Relaxed structures: C2/c LaNbO4(010) on I41/amd TiO2(101)

2 cells of LaNbO4(010) on 3 of TiO2(101), with [102] along [1-3-1]; the film is strained by +4.7% and −3.5% in the plane and +0.4% along its normal. The learned potential PET-MAD placed the film on the substrate, for up to three pairs of terminations. DFT then relaxed up to 6 Å on each side of the interface, with the rest of the substrate held and the rest of the film rigid, and the same atoms of each slab alone.

The interface (16 La, 16 Nb, 136 O and 36 Ti atoms), relaxed in r2SCAN+rVV10:
204
Lattice="-5.678 -5.1208 0 5.678 -5.1208 0 0 0 56" pbc="T T F"
O -0.004 -9.292 6.51
O -1.897 -4.171 6.51
O 1.888 -4.171 6.51
O -1.895 -7.179 7.143
O 1.89 -7.179 7.143
O -0.002 -2.058 7.143
Ti -0.004 -7.681 7.365
Ti -1.896 -2.56 7.365
Ti 1.889 -2.56 7.365
O -3.788 -5.726 7.915
O -0.003 -5.726 7.915
O 3.782 -5.726 7.915
Ti -1.901 -5.349 7.933
Ti 1.884 -5.349 7.933
Ti -0.009 -0.228 7.933
O -0.002 -8.616 8.874
O -1.895 -3.495 8.874
O 1.891 -3.495 8.874
O -1.894 -5.74 9.972
O 1.891 -5.74 9.972
O -0.001 -0.619 9.972
Ti 0.004 -9.104 10.769
Ti -1.888 -3.983 10.769
Ti 1.897 -3.983 10.769
O -3.785 -3.581 10.895
O 0 -3.581 10.895
O 3.785 -3.581 10.895
O 0 -7.223 11.45
O -1.893 -2.102 11.45
O 1.893 -2.102 11.45
Ti -1.893 -6.856 11.596
Ti 1.893 -6.856 11.596
Ti 0 -1.735 11.596
O 0 -10.133 12.329
O -1.893 -5.012 12.329
O 1.893 -5.012 12.329
O -1.893 -7.189 13.501
O 1.893 -7.189 13.501
O 0 -2.068 13.501
Ti -1.893 -5.345 14.234
Ti 1.893 -5.345 14.234
Ti 0 -0.224 14.234
O -3.785 -4.978 14.38
O 0 -4.978 14.38
O 3.785 -4.978 14.38
O 0 -8.622 14.967
O -1.893 -3.501 14.967
O 1.893 -3.501 14.967
Ti -1.893 -8.255 15.113
Ti 1.893 -8.255 15.113
Ti 0 -3.134 15.113
O -1.893 -6.411 15.847
O 1.893 -6.411 15.847
O 0 -1.291 15.847
O -3.785 -3.467 17.018
O 0 -3.467 17.018
O 3.785 -3.467 17.018
Ti -1.893 -6.744 17.751
Ti 1.893 -6.744 17.751
Ti 0 -1.623 17.751
O -3.785 -6.377 17.897
O 0 -6.377 17.897
O 3.785 -6.377 17.897
O 0 -10.021 18.485
O -1.893 -4.9 18.485
O 1.893 -4.9 18.485
Ti -3.785 -4.533 18.631
Ti 0 -4.533 18.631
Ti 3.785 -4.533 18.631
O -1.893 -7.81 19.364
O 1.893 -7.81 19.364
O 0 -2.69 19.364
O -3.785 -4.866 20.535
O 0 -4.866 20.535
O 3.785 -4.866 20.535
Ti -1.893 -8.143 21.269
Ti 1.893 -8.143 21.269
Ti 0 -3.022 21.269
O 0.005 -7.759 21.401
O 1.9 -2.676 21.425
O -1.899 -2.644 21.397
O -1.9 -6.309 22.004
O 1.899 -6.299 22.032
O 0.003 -1.18 21.963
Ti -0.004 -5.921 22.138
Ti 3.793 -5.936 22.104
Ti -3.787 -5.921 22.156
O -3.79 -4.116 22.879
O -0.029 -4.078 22.855
O 3.847 -4.101 22.878
O 3.875 -6.283 24.033
O -0.049 -6.235 24.035
O -3.853 -6.296 24.064
Ti -3.767 -4.469 24.84
Ti 3.782 -4.405 24.766
Ti 0.002 -4.329 24.788
O 1.902 -3.955 24.819
O -1.889 -3.955 24.874
O 0.02 -9.226 25.082
O 1.867 -7.635 25.367
Ti 0.053 -7.223 25.632
Ti -1.939 -2.111 25.609
O -1.834 -7.785 25.702
O -0.03 -2.575 25.739
Ti 1.925 -2.149 25.736
O -0.081 -5.401 26.329
O -3.418 -5.542 26.366
O 3.574 -5.513 26.352
O 0.218 -7.521 27.591
O 2.046 -2.924 27.564
O -2.638 -3.001 27.654
O 0.094 -0.846 28.011
La -1.311 -4.874 28.294
La 4.138 -4.258 28.262
Nb 1.692 -7.584 28.843
Nb 1.187 -1.916 28.934
O 2.503 -5.993 29.357
O -2.907 -6.096 29.568
O 0.042 -3.301 29.612
O 0.3 -8.618 29.845
O 0.02 -5.804 30.249
O 2.76 -3.606 30.295
O -2.901 -3.55 30.281
O 0.31 -0.852 30.623
Nb 1.408 -4.733 31.062
Nb -4.173 -4.682 31.281
La -1.357 -7.295 31.477
La -1.34 -2.193 31.503
O 2.275 -5.964 32.167
O 0.643 -3.535 32.288
O -3.234 -5.888 32.376
O 0.655 -8.657 32.459
O -0.496 -5.943 33.364
O -2.184 -3.487 33.368
O 3.493 -3.487 33.368
O -0.496 -0.822 33.364
La 1.495 -7.279 34.238
La 1.495 -2.158 34.238
Nb -1.343 -4.718 34.475
Nb 4.335 -4.718 34.475
O 0.002 -8.839 35.356
O -2.686 -5.718 35.357
O 2.992 -5.718 35.357
O 0.002 -3.718 35.356
O 0.004 -6.278 36.106
O -2.688 -3.154 36.107
O 2.99 -3.154 36.107
O 0.004 -1.158 36.106
Nb -1.342 -7.277 36.988
Nb -1.342 -2.156 36.988
La -4.181 -4.716 37.224
La 1.497 -4.716 37.224
O -0.497 -8.506 38.096
O -2.184 -6.045 38.095
O 3.493 -6.045 38.095
O -0.497 -3.385 38.096
O 0.655 -6.047 39.126
O -3.335 -3.382 39.122
O 2.342 -3.382 39.122
O 0.654 -0.926 39.126
La -1.344 -4.718 39.996
La 4.334 -4.719 39.996
Nb 1.496 -7.278 40.233
Nb 1.496 -2.157 40.233
O 0.153 -8.279 41.115
O -2.837 -6.279 41.114
O 2.841 -6.279 41.114
O 0.153 -3.158 41.115
O 0.151 -5.714 41.864
O -2.835 -3.718 41.864
O 2.843 -3.718 41.864
O 0.151 -0.594 41.864
Nb -4.181 -4.717 42.745
Nb 1.497 -4.717 42.745
La -1.342 -7.276 42.982
La -1.342 -2.155 42.982
O 0.654 -8.605 43.853
O -3.336 -5.946 43.853
O 2.342 -5.946 43.853
O 0.655 -3.484 43.853
O -0.507 -5.947 44.895
O -2.178 -3.484 44.899
O 3.5 -3.484 44.899
O -0.507 -0.826 44.895
La 1.495 -7.277 45.74
La 1.495 -2.156 45.74
Nb -1.343 -4.717 46.013
Nb 4.335 -4.717 46.013
O 0.031 -8.806 46.835
O -2.714 -5.751 46.835
O 2.964 -5.751 46.835
O 0.031 -3.685 46.835
O -0.02 -6.163 47.643
O -2.658 -3.274 47.644
O 3.02 -3.274 47.644
O -0.021 -1.042 47.643
Nb -1.341 -7.278 48.5
Nb -1.341 -2.157 48.5
La -4.182 -4.716 48.676
La 1.496 -4.716 48.676
O -0.26 -8.323 49.542
O -2.415 -6.225 49.54
O 3.263 -6.225 49.54
O -0.26 -3.202 49.542

The strained slab of C2/c LaNbO4(010) alone (16 La, 16 Nb and 64 O atoms), relaxed in r2SCAN+rVV10:
96
Lattice="-5.678 -5.1208 0 5.678 -5.1208 0 0 0 35.84" pbc="T T F"
O 0.424 -6.244 6.978
O -3.124 -3.195 6.978
O 2.554 -3.195 6.978
O 0.424 -1.123 6.978
La -1.35 -4.72 7.816
La 4.328 -4.72 7.816
Nb 1.489 -7.28 8.038
Nb 1.489 -2.159 8.038
O 0.159 -8.413 8.878
O -2.859 -6.149 8.878
O 2.819 -6.149 8.878
O 0.159 -3.292 8.878
O 0.143 -5.773 9.68
O -2.843 -3.666 9.681
O 2.835 -3.666 9.681
O 0.143 -0.652 9.68
Nb -4.19 -4.718 10.516
Nb 1.488 -4.718 10.516
La -1.351 -7.278 10.782
La -1.351 -2.157 10.782
O 0.643 -8.615 11.632
O -3.343 -5.94 11.633
O 2.335 -5.94 11.633
O 0.643 -3.494 11.632
O -0.506 -5.943 12.673
O -2.194 -3.487 12.677
O 3.484 -3.487 12.677
O -0.506 -0.822 12.673
La 1.486 -7.279 13.548
La 1.486 -2.158 13.548
Nb -1.352 -4.718 13.784
Nb 4.326 -4.718 13.784
O -0.008 -8.839 14.665
O -2.695 -5.718 14.666
O 2.983 -5.718 14.666
O -0.008 -3.719 14.665
O -0.006 -6.279 15.415
O -2.697 -3.154 15.416
O 2.981 -3.154 15.416
O -0.006 -1.158 15.415
Nb -1.351 -7.277 16.297
Nb -1.351 -2.156 16.297
La -4.191 -4.716 16.534
La 1.487 -4.716 16.534
O -0.507 -8.506 17.405
O -2.194 -6.045 17.404
O 3.484 -6.045 17.404
O -0.507 -3.385 17.405
O 0.645 -6.047 18.435
O -3.345 -3.383 18.431
O 2.333 -3.383 18.431
O 0.645 -0.927 18.435
La -1.353 -4.719 19.306
La 4.325 -4.719 19.306
Nb 1.487 -7.278 19.542
Nb 1.487 -2.158 19.542
O 0.144 -8.279 20.424
O -2.847 -6.279 20.423
O 2.831 -6.279 20.423
O 0.144 -3.158 20.424
O 0.142 -5.715 21.174
O -2.845 -3.718 21.173
O 2.833 -3.718 21.173
O 0.142 -0.594 21.174
Nb -4.19 -4.717 22.055
Nb 1.487 -4.717 22.055
La -1.352 -7.276 22.292
La -1.352 -2.155 22.292
O 0.645 -8.605 23.162
O -3.346 -5.946 23.163
O 2.332 -5.946 23.163
O 0.645 -3.485 23.162
O -0.516 -5.947 24.204
O -2.187 -3.484 24.208
O 3.491 -3.484 24.208
O -0.516 -0.826 24.204
La 1.486 -7.277 25.049
La 1.486 -2.157 25.049
Nb -1.352 -4.717 25.322
Nb 4.326 -4.717 25.322
O 0.021 -8.806 26.145
O -2.724 -5.751 26.144
O 2.954 -5.751 26.144
O 0.021 -3.685 26.145
O -0.03 -6.163 26.952
O -2.667 -3.274 26.953
O 3.011 -3.274 26.953
O -0.03 -1.042 26.952
Nb -1.35 -7.278 27.809
Nb -1.35 -2.157 27.809
La -4.192 -4.716 27.985
La 1.486 -4.716 27.985
O -2.424 -6.226 28.849
O 3.253 -6.226 28.849
O -0.269 -8.323 28.852
O -0.27 -3.202 28.852
